Relaxed surfaces of OsPtP4 (P21/c)

Miller indices refer to the conventional cell with roughly a = 6.0 Å, b = 5.8 Å, c = 5.8 Å, beta = 115.4°. A slab's termination, or an adsorbate's site, needn't be the most stable one. Unless it was free, the lattice is the bulk crystal's, which may come from another functional.

A (100) slab (4 Os, 16 P and 4 Pt atoms), relaxed in r2SCAN with the first 12 atoms held:
24
Lattice="5.8219 0 0 0 5.8797 0 0 0 23.6704" pbc="T T F"
P 0.679 0.31 9.84
P 2.232 3.249 9.84
Pt 2.911 0.993 10.383
Pt 0 3.933 10.383
P 5.143 1.677 10.926
P 3.59 4.616 10.926
P 2.172 1.255 12.744
P 0.739 4.195 12.744
Os 0 1.986 13.16
Os 2.911 4.926 13.16
P 3.65 2.717 13.576
P 5.083 5.657 13.576
P 0.739 2.099 7.393
P 2.172 5.039 7.393
Os 2.853 2.921 7.716
Os 0.058 5.861 7.716
P 3.669 0.693 7.873
P 5.064 3.633 7.873
P 0.684 2.731 15.431
P 2.227 5.671 15.431
Pt 5.773 0.472 15.671
Pt 2.96 3.412 15.671
P 3.609 1.233 16.308
P 5.124 4.173 16.308

A (001) slab (4 Os, 16 P and 4 Pt atoms), relaxed in r2SCAN with the first 12 atoms held:
24
Lattice="5.8219 0 0 0 5.8989 0 0 0 23.7813" pbc="T T F"
P 3.65 0.638 9.958
P 5.143 3.691 10.046
Os 0 0 10.507
Pt 2.911 2.949 10.507
P 0.679 2.208 10.967
P 2.172 5.261 11.055
P 5.083 5.547 12.726
P 3.59 2.701 12.814
Pt 0 1.96 13.275
Os 2.911 4.909 13.275
P 2.232 1.218 13.736
P 0.739 4.271 13.823
P 3.661 5.053 7.36
P 5.147 2.055 7.539
Os 3.023 1.262 7.914
Pt 0.014 4.243 7.939
P 2.266 3.493 8.029
P 0.817 0.59 8.176
P 3.728 4.319 15.606
Pt 2.925 0.666 15.842
P 5.177 1.416 15.752
Os 0.112 3.647 15.868
P 2.236 2.854 16.243
P 0.75 5.755 16.421
